Relaxed structures: R-3m RbNdS2(10-14) on P-1 In4Sn3O12(001)

2 cells of RbNdS2(10-14) on 2 of In4Sn3O12(001), with [1-210] along [110]; the film is strained by +4.9% and −4.0% in the plane and −0.2% along its normal. The learned potential PET-MAD placed the film on the substrate, for up to three pairs of terminations. DFT then relaxed up to 6 Å on each side of the interface, with the rest of the substrate held and the rest of the film rigid, and the same atoms of each slab alone.

The interface (32 In, 12 Nd, 96 O, 12 Rb, 24 S and 24 Sn atoms), relaxed in r2SCAN+rVV10:
200
Lattice="5.1666 6.1835 0 -7.1886 6.1835 0 0 0 56" pbc="T T F"
O -1.73 5.146 7.547
O -2.741 11.33 7.547
O -5.382 6.696 7.802
O 0.795 6.696 7.802
In -3.459 5.996 7.935
In 2.718 5.996 7.935
O -2.271 2.102 8.348
O -3.282 8.286 8.348
Sn 1.921 2.302 8.723
Sn 0.911 8.485 8.723
O -4.709 4.237 8.874
O 1.469 4.237 8.874
In -0.516 5.463 9.164
In -1.526 11.647 9.164
O 0.368 1.51 9.744
O -0.643 7.693 9.744
O -2.88 6.157 10.017
O 3.297 6.157 10.017
Sn -1.524 1.959 10.262
Sn -2.535 8.143 10.262
O -1.188 3.924 10.616
O -2.199 10.108 10.616
O -4.518 8.646 10.723
O 1.659 8.647 10.723
In -3.836 4.613 11.018
In 2.342 4.613 11.018
O -5.666 5.729 11.233
O 0.511 5.729 11.233
In -5.874 7.653 12.085
In 0.303 7.653 12.085
O -0.84 1.75 12.195
O -1.851 7.933 12.195
Sn -0.62 4.428 12.557
Sn -1.631 10.612 12.557
O 1.222 3.585 12.723
O -2.617 5.096 12.677
O 3.561 5.096 12.677
O 0.211 9.768 12.723
O -6.664 6.21 13.72
O -0.486 6.21 13.72
O -4.326 7.721 13.674
O 1.852 7.721 13.674
Sn -2.494 6.873 13.822
Sn 3.684 6.873 13.822
O -1.253 3.447 14.268
In -3.426 3.617 14.332
In 2.752 3.617 14.332
O -2.264 9.631 14.268
O -3.649 5.559 15.102
O 2.529 5.559 15.102
In -5.51 6.755 15.414
In 0.668 6.755 15.414
O -0.872 1.214 15.748
O 1.407 2.712 15.679
O -1.883 7.397 15.748
O 0.396 8.895 15.679
Sn -0.503 3.192 16.188
Sn -1.514 9.376 16.188
O -0.277 5.202 16.567
O -1.288 11.385 16.567
O -2.438 3.563 16.813
O -3.449 9.746 16.813
In -2.633 5.768 17.002
In 3.544 5.768 17.002
O -4.476 7.008 17.321
O 1.701 7.008 17.321
O 0.315 2.927 18.074
Sn -4.785 8.856 18.128
Sn 1.392 8.856 18.128
O -0.696 9.111 18.074
In -5.759 5.586 18.61
In 0.419 5.586 18.61
O -3.869 4.69 18.787
O 2.308 4.69 18.787
O -1.661 6.209 18.791
O 4.517 6.209 18.791
O -2.318 2.848 19.688
O -5.538 7.512 19.684
O 0.64 7.512 19.684
O -3.329 9.031 19.688
In -0.429 1.951 19.865
In -1.44 8.135 19.865
Sn -2.413 4.865 20.347
Sn 3.765 4.865 20.347
O -0.325 4.611 20.401
O -1.336 10.794 20.401
O -2.722 6.713 21.154
O 3.455 6.713 21.154
In -4.565 7.953 21.473
In 1.612 7.953 21.473
O -3.75 3.975 21.662
O 2.428 3.975 21.662
O 0.267 2.336 21.908
O -0.744 8.519 21.908
Sn 0.493 4.346 22.287
Sn -0.518 10.529 22.287
O -5.316 6.324 22.727
O 0.862 6.324 22.727
O -1.417 4.826 22.796
O -2.428 11.009 22.796
In -0.678 0.782 23.061
In -1.689 6.966 23.061
O -3.55 8.162 23.373
O 2.628 8.162 23.373
In -2.761 3.92 24.143
In -3.773 10.104 24.143
O 1.243 4.09 24.207
O 0.232 10.274 24.207
Sn -4.705 6.848 24.653
Sn 1.473 6.848 24.653
O 0.477 1.328 24.755
O -2.873 6 24.801
O 3.305 6 24.801
O -0.534 7.511 24.755
O -1.251 3.959 25.777
O -4.589 8.63 25.77
O 1.588 8.627 25.787
O -2.262 10.15 25.778
Sn 0.587 3.11 25.897
Sn -0.423 9.292 25.886
O -5.323 5.816 26.291
O 0.834 5.825 26.298
In -1.34 6.044 26.423
In 4.873 6.063 26.393
O -0.563 1.805 27.214
O -1.569 7.997 27.196
In -2.434 2.929 27.493
In -3.444 9.132 27.466
O 1.234 3.606 27.801
O -2.677 5.101 27.826
O 3.486 5.162 27.774
O 0.181 9.814 27.802
Sn -4.612 5.574 28.24
Sn 1.516 5.578 28.233
O -4.316 7.537 28.504
O 1.674 7.598 28.559
O -0.386 5.936 28.729
O -6.511 5.971 28.73
In -0.551 8.261 29.112
In 0.404 2.075 29.19
O -1.606 3.194 29.489
O -2.602 9.488 29.507
Sn 4.281 5.233 29.775
Sn -1.799 5.166 29.93
O -3.861 5.355 30.228
O 2.265 5.455 30.151
O -1.83 7.17 30.484
O -0.818 0.859 30.56
In 2.341 7.73 30.63
In -3.838 7.838 30.571
O 1.559 2.571 30.776
O 0.421 8.77 30.892
S -1.122 4.716 32.28
Nd -4.055 4.381 32.45
Rb 2.193 4.389 32.744
Nd -0.945 7.602 32.652
S -1.673 10.439 32.84
Rb 0.111 1.501 32.943
S -3.836 7.234 33.034
S 1.956 7.743 33.085
S -3.886 4.433 35.465
S -1.178 7.527 35.579
Rb -0.553 4.146 35.712
Nd -1.506 10.372 35.788
Nd -3.993 7.222 35.861
S 2.851 3.893 36.043
Rb 2.113 7.247 36.042
S 0.336 0.828 36.082
S -4.039 7.21 38.686
S -1.456 10.302 38.686
Nd 0.297 0.857 38.887
Nd 2.88 3.949 38.887
Rb -3.298 3.953 38.889
Rb -0.714 7.045 38.889
S 0.029 3.784 39.093
S 2.612 6.876 39.093
S 0.311 0.812 41.747
S 2.894 3.903 41.747
Nd 0.042 3.734 41.949
Nd 2.625 6.826 41.949
Rb -3.553 6.829 41.951
Rb -0.97 9.921 41.951
S -2.81 3.569 42.155
S -0.227 6.661 42.155
S -0.017 3.814 44.897
S 2.567 6.906 44.897
Rb -6.49 6.704 45.047
Rb -3.907 9.796 45.047
Nd -2.863 3.582 45.085
Nd -0.279 6.673 45.085
S -3.163 6.473 45.184
S -0.58 9.565 45.184
S -3.016 3.722 47.966
Nd -3.317 6.61 47.988
S -0.433 6.814 47.966
Nd -0.734 9.702 47.988
Rb 0.355 3.452 48.268
S -6.07 6.297 48.283
Rb 2.938 6.543 48.268
S -3.487 9.389 48.283

The strained slab of R-3m RbNdS2(10-14) alone (12 Nd, 12 Rb and 24 S atoms), relaxed in r2SCAN+rVV10:
48
Lattice="5.1666 6.1835 0 -7.1886 6.1835 0 0 0 28.8" pbc="T T F"
Rb -0.162 1.286 6.581
Rb 2.419 4.379 6.584
S -0.975 4.673 6.621
S 1.609 7.765 6.622
S -3.975 7.196 6.942
S -1.392 10.288 6.941
Nd -3.706 4.335 6.978
Nd -1.123 7.427 6.978
S -3.849 4.461 9.706
S -1.266 7.553 9.706
Rb -0.48 4.191 9.819
Nd -4.124 7.327 9.793
Rb 2.103 7.285 9.821
Nd -1.541 10.419 9.793
S 0.249 0.882 9.983
S 2.833 3.974 9.983
S -4.129 7.299 12.67
S -1.546 10.391 12.67
Nd 0.207 0.946 12.871
Rb -3.388 4.042 12.874
Nd 2.79 4.038 12.871
Rb -0.805 7.133 12.874
S -0.061 3.873 13.077
S 2.522 6.965 13.077
S 0.221 0.9 15.732
S 2.804 3.992 15.732
Nd -0.049 3.823 15.933
Rb -3.643 6.918 15.935
Nd 2.535 6.914 15.933
Rb -1.06 10.01 15.935
S -2.9 3.658 16.139
S -0.317 6.749 16.139
S -0.107 3.903 18.881
S 2.476 6.995 18.881
Rb -6.581 6.792 19.032
Rb -3.997 9.884 19.032
Nd -2.953 3.67 19.07
Nd -0.37 6.762 19.07
S -3.253 6.562 19.168
S -0.67 9.654 19.168
S -3.107 3.811 21.95
Nd -3.407 6.699 21.972
S -0.523 6.903 21.95
Nd -0.824 9.791 21.972
Rb 0.265 3.54 22.253
S -6.16 6.385 22.268
Rb 2.848 6.632 22.253
S -3.577 9.477 22.268

The interface (32 In, 12 Nd, 96 O, 12 Rb, 24 S and 24 Sn atoms), relaxed in r2SCAN+rVV10:
200
Lattice="5.1666 6.1835 0 -7.1886 6.1835 0 0 0 56" pbc="T T F"
O -6.968 6.441 7.56
O -0.79 6.442 7.56
O -4.301 7.819 7.691
O 1.877 7.819 7.691
Sn -2.446 7.242 8.095
Sn 3.732 7.242 8.095
O -1.175 3.173 8.291
O -2.186 9.357 8.291
In -3.239 3.551 8.599
In 2.939 3.552 8.599
O -3.585 5.561 8.901
O 2.593 5.561 8.901
In -5.605 6.718 9.135
In 0.573 6.718 9.135
O 1.408 2.676 9.693
O 0.397 8.859 9.693
O -0.877 1.22 10.062
O -1.887 7.404 10.062
Sn -0.455 3.22 10.224
Sn -1.466 9.403 10.224
O -0.201 5.202 10.461
O -1.212 11.386 10.461
O -2.459 3.621 10.782
O -3.47 9.805 10.782
In -2.764 5.779 11.041
In 3.414 5.779 11.041
O -4.552 6.997 11.23
O 1.626 6.997 11.23
O 0.324 3.021 12.113
Sn -4.796 8.829 12.101
Sn 1.382 8.829 12.101
O -0.687 9.204 12.113
In -5.782 5.579 12.542
In 0.395 5.579 12.542
O -3.869 4.69 12.755
O 2.308 4.69 12.755
O -1.661 6.209 12.759
O 4.517 6.209 12.759
O -2.318 2.848 13.656
O -5.538 7.512 13.652
O 0.64 7.512 13.652
O -3.329 9.031 13.656
In -0.429 1.951 13.833
In -1.44 8.135 13.833
Sn -2.413 4.865 14.315
Sn 3.765 4.865 14.315
O -0.325 4.611 14.369
O -1.336 10.794 14.369
O -2.722 6.713 15.121
O 3.455 6.713 15.121
In -4.565 7.953 15.441
In 1.612 7.953 15.441
O -3.75 3.975 15.63
O 2.428 3.975 15.63
O 0.267 2.336 15.876
O -0.744 8.519 15.876
Sn 0.493 4.346 16.254
Sn -0.518 10.529 16.254
O -5.316 6.324 16.695
O 0.862 6.324 16.695
O -1.417 4.826 16.764
O -2.428 11.009 16.764
In -0.678 0.782 17.029
In -1.689 6.966 17.029
O -3.55 8.162 17.341
O 2.628 8.162 17.341
In -2.761 3.92 18.111
In -3.773 10.104 18.111
O 1.243 4.09 18.175
O 0.232 10.274 18.175
Sn -4.705 6.848 18.621
Sn 1.473 6.848 18.621
O 0.477 1.328 18.723
O -0.534 7.511 18.723
O -2.873 6 18.769
O 3.305 6 18.769
O -1.232 3.953 19.72
O -2.243 10.136 19.72
O -4.581 8.625 19.766
O 1.596 8.625 19.766
Sn 0.6 3.104 19.868
Sn -0.411 9.287 19.868
O -5.347 5.862 20.314
O 0.83 5.862 20.314
In -1.343 6.032 20.378
In 4.834 6.032 20.378
O -0.555 1.79 21.148
O -1.566 7.974 21.148
In -2.416 2.986 21.46
In -3.427 9.17 21.46
O -2.688 5.126 21.725
O 3.49 5.126 21.725
O 1.211 3.628 21.794
O 0.2 9.812 21.794
Sn -4.597 5.607 22.234
Sn 1.58 5.607 22.234
O -4.371 7.616 22.613
O 1.806 7.616 22.613
O -6.532 5.978 22.859
O -0.355 5.978 22.859
In 0.461 1.999 23.048
In -0.55 8.183 23.048
O -1.382 3.239 23.367
O -2.393 9.423 23.367
O -3.78 5.342 24.12
O 2.398 5.342 24.12
Sn -1.692 5.087 24.174
Sn -2.703 11.271 24.174
In -3.676 8.001 24.656
In 2.502 8.001 24.656
O -0.776 0.921 24.833
O 1.433 2.44 24.837
O -1.787 7.104 24.833
O 0.422 8.623 24.837
O -2.458 3.745 25.715
O -0.246 5.239 25.737
O -3.467 9.934 25.712
O -1.269 11.434 25.745
In -4.531 4.365 25.889
In 1.655 4.368 25.914
Sn 0.694 1.103 26.379
O 1.763 6.941 26.368
O -4.432 6.967 26.383
Sn -0.319 7.267 26.408
O 0.386 2.926 27.248
O -0.622 9.131 27.212
In -1.443 4.146 27.488
In -2.458 10.357 27.48
O -1.666 6.32 27.704
O 4.525 6.382 27.726
O -3.896 4.763 27.937
O 2.317 4.728 27.97
Sn -3.605 6.717 28.269
Sn 2.538 6.721 28.268
O -3.206 8.671 28.51
O -2.41 2.563 28.55
O 0.617 7.176 28.686
O -5.466 7.202 28.813
In 0.445 9.4 29.1
In 1.405 3.194 29.211
O -0.667 4.301 29.524
O -1.672 10.566 29.534
In -0.673 6.319 30.037
In -6.991 6.366 29.95
O 3.205 6.768 30.227
O -2.852 6.701 30.299
Sn -1.764 2.702 30.54
Sn -2.737 8.92 30.49
O -0.767 8.427 30.602
O 0.168 2.12 30.655
O 2.716 3.602 30.778
O -3.571 3.71 30.838
S -0.004 5.906 32.442
Nd -2.915 5.6 32.464
Rb 3.296 5.552 32.742
Nd 0.186 8.77 32.701
S -5.698 5.439 32.832
Rb 1.221 2.699 32.975
S -2.065 2.753 33.024
S -2.719 8.477 33.01
S -2.778 5.654 35.456
S -0.072 8.743 35.606
Rb 0.556 5.366 35.735
Nd -5.563 5.403 35.781
Nd -2.888 8.443 35.867
Rb -1.931 2.283 36.013
S 3.961 5.109 36.036
S 1.447 2.04 36.085
S -5.515 5.337 38.684
S -2.931 8.429 38.684
Nd 1.405 2.076 38.885
Rb -2.19 5.171 38.888
Nd 3.988 5.168 38.885
Rb 0.393 8.263 38.888
S -1.447 1.911 39.091
S 1.136 5.003 39.091
S 1.419 2.03 41.745
S 4.002 5.122 41.745
Nd -1.434 1.861 41.947
Rb -5.029 4.956 41.949
Nd 1.149 4.952 41.947
Rb -2.445 8.048 41.949
S -1.702 4.787 42.153
S 0.881 7.879 42.153
S -1.492 1.941 44.895
S 1.091 5.033 44.895
Rb -5.383 7.922 45.045
Rb -2.8 11.014 45.045
Nd -1.755 4.8 45.084
Nd 0.828 7.892 45.084
S -4.638 4.6 45.182
S -2.055 7.692 45.182
Nd -4.793 4.737 47.986
S -1.909 4.941 47.964
Nd -2.209 7.829 47.986
S 0.675 8.032 47.964
Rb -1.121 1.578 48.267
Rb 1.463 4.67 48.267
S -4.962 7.515 48.281
S -2.379 10.607 48.281

The interface (32 In, 12 Nd, 96 O, 12 Rb, 24 S and 24 Sn atoms), relaxed in r2SCAN+rVV10:
200
Lattice="5.1666 6.1835 0 -7.1886 6.1835 0 0 0 56" pbc="T T F"
O -3.081 6.325 7.13
O 3.097 6.325 7.13
Sn -1.984 1.909 7.876
Sn -2.995 8.092 7.876
O -4.879 8.782 7.904
O 1.298 8.782 7.904
O -1.381 3.777 8.025
O -2.392 9.961 8.025
In -3.779 4.721 8.307
In 2.399 4.721 8.307
O -5.621 5.727 8.685
O 0.556 5.727 8.685
O -0.847 1.602 9.511
In -5.889 7.658 9.47
In 0.289 7.658 9.47
O -1.858 7.786 9.511
Sn -0.599 4.452 9.867
Sn -1.61 10.636 9.867
O -2.618 5.099 10.036
O 3.56 5.099 10.036
O 1.194 3.542 10.13
O 0.183 9.726 10.13
O -4.294 7.723 10.988
O 1.884 7.723 10.988
O -6.665 6.222 11.096
O -0.487 6.222 11.096
Sn -2.489 6.831 11.223
Sn 3.688 6.831 11.223
O -1.264 3.483 11.621
O -2.275 9.666 11.621
In -3.429 3.615 11.677
In 2.749 3.615 11.677
O -3.661 5.556 12.471
O 2.516 5.557 12.471
In -5.51 6.755 12.775
In 0.668 6.755 12.775
O 1.407 2.712 13.041
O 0.396 8.895 13.041
O -0.872 1.214 13.11
O -1.883 7.397 13.11
Sn -0.503 3.192 13.55
Sn -1.514 9.376 13.55
O -0.277 5.202 13.928
O -1.288 11.385 13.928
O -2.438 3.563 14.175
O -3.449 9.746 14.175
In -2.633 5.768 14.364
In 3.544 5.768 14.364
O -4.476 7.008 14.683
O 1.701 7.008 14.683
O 0.315 2.927 15.436
O -0.696 9.111 15.436
Sn -4.785 8.856 15.489
Sn 1.392 8.856 15.489
In -5.759 5.586 15.971
In 0.419 5.586 15.971
O -3.869 4.69 16.149
O 2.308 4.69 16.149
O -1.661 6.209 16.153
O 4.517 6.209 16.153
O -2.318 2.848 17.05
O -5.538 7.512 17.046
O 0.64 7.512 17.046
O -3.329 9.031 17.05
In -0.429 1.951 17.227
In -1.44 8.135 17.227
Sn -2.413 4.865 17.709
Sn 3.765 4.865 17.709
O -0.325 4.611 17.762
O -1.336 10.794 17.762
O -2.722 6.713 18.515
O 3.455 6.713 18.515
In -4.565 7.953 18.834
In 1.612 7.953 18.834
O -3.75 3.975 19.023
O 2.428 3.975 19.023
O 0.267 2.336 19.27
O -0.744 8.519 19.27
Sn 0.493 4.346 19.648
Sn -0.518 10.529 19.648
O -5.316 6.324 20.088
O 0.862 6.324 20.088
O -1.417 4.826 20.157
O -2.428 11.009 20.157
In -0.678 0.782 20.423
In -1.689 6.966 20.423
O -3.55 8.162 20.735
O 2.628 8.162 20.735
In -2.761 3.92 21.505
In -3.773 10.104 21.505
O 1.243 4.09 21.569
O 0.232 10.274 21.569
Sn -4.705 6.848 22.014
Sn 1.473 6.848 22.014
O 0.477 1.328 22.116
O -0.534 7.511 22.116
O -2.873 6 22.162
O 3.305 6 22.162
O -1.232 3.953 23.114
O -2.243 10.136 23.114
O -4.581 8.625 23.16
O 1.596 8.625 23.16
Sn 0.6 3.104 23.262
Sn -0.411 9.287 23.262
O -5.347 5.862 23.708
O 0.83 5.862 23.708
In -1.343 6.032 23.771
In 4.834 6.032 23.771
O -0.555 1.79 24.542
O -1.566 7.974 24.542
In -2.416 2.986 24.854
In -3.427 9.17 24.854
O -2.688 5.126 25.119
O 3.49 5.126 25.119
O 1.211 3.628 25.188
O 0.2 9.812 25.188
Sn -4.599 5.621 25.611
Sn 1.577 5.623 25.614
O -4.353 7.597 26.047
O 1.833 7.601 26.052
O -6.541 6.002 26.154
O -0.362 6.016 26.177
In 0.428 2.023 26.438
In -0.585 8.218 26.449
O -1.455 3.226 26.809
O -2.483 9.398 26.796
Sn -1.721 5.127 27.406
O -3.749 5.186 27.44
Sn -2.728 11.304 27.394
O 2.421 5.223 27.46
O -0.795 0.916 28.149
O 1.378 2.482 28.211
O -1.83 7.119 28.191
In -3.745 7.999 28.177
In 2.443 7.955 28.189
O 0.375 8.618 28.241
O -0.399 5.1 28.945
O -1.389 11.135 28.883
In -4.568 4.47 29.252
In 1.59 4.458 29.259
O -2.666 3.586 29.436
O -3.697 9.768 29.479
Sn 0.661 1.151 29.716
O -4.62 6.671 29.67
Sn -0.34 7.295 29.723
O 1.578 6.661 29.775
O 0.496 3.036 30.651
In -1.264 4.202 30.791
O -0.356 9.202 30.766
In -2.238 10.432 30.781
O 4.739 6.314 30.977
O -1.486 6.333 31.064
S -5.027 6.126 33.093
S -2.589 9.512 33.091
Nd 0.33 9.568 33.123
Rb 1.363 3.307 33.24
S -1.986 3.734 33.186
Nd -2.334 6.644 33.181
Rb 3.779 6.668 33.314
S 0.558 6.776 33.492
S 0.397 9.599 36.029
S -2.229 6.511 36.087
Rb -5.562 6.713 36.248
Nd -1.976 3.698 36.335
Nd 0.593 6.776 36.254
Rb -2.97 9.892 36.301
S 0.847 3.905 36.486
S 3.445 7.053 36.516
S -1.97 3.709 39.134
S 0.613 6.801 39.134
Nd 0.883 3.879 39.336
Rb -2.711 6.967 39.338
Nd 3.466 6.971 39.336
Rb -0.128 10.058 39.338
S -6.038 7.135 39.541
S -3.454 10.227 39.541
S 0.869 3.924 42.196
S 3.452 7.016 42.196
Rb -2.456 4.09 42.399
Nd -6.051 7.186 42.397
Rb 0.127 7.182 42.399
Nd -3.467 10.277 42.397
S -3.199 7.351 42.603
S -0.616 10.442 42.603
S -5.992 7.105 45.345
S -3.409 10.197 45.345
Rb 0.482 4.216 45.496
Nd -3.146 7.338 45.534
Rb 3.065 7.308 45.496
Nd -0.563 10.43 45.534
S -2.846 4.446 45.632
S -0.263 7.538 45.632
Nd -2.692 4.309 48.436
S -2.992 7.197 48.414
Nd -0.109 7.401 48.436
S -0.409 10.289 48.414
Rb 0.825 1.284 48.717
Rb 3.408 4.376 48.717
S 0.061 4.623 48.732
S 2.644 7.715 48.732
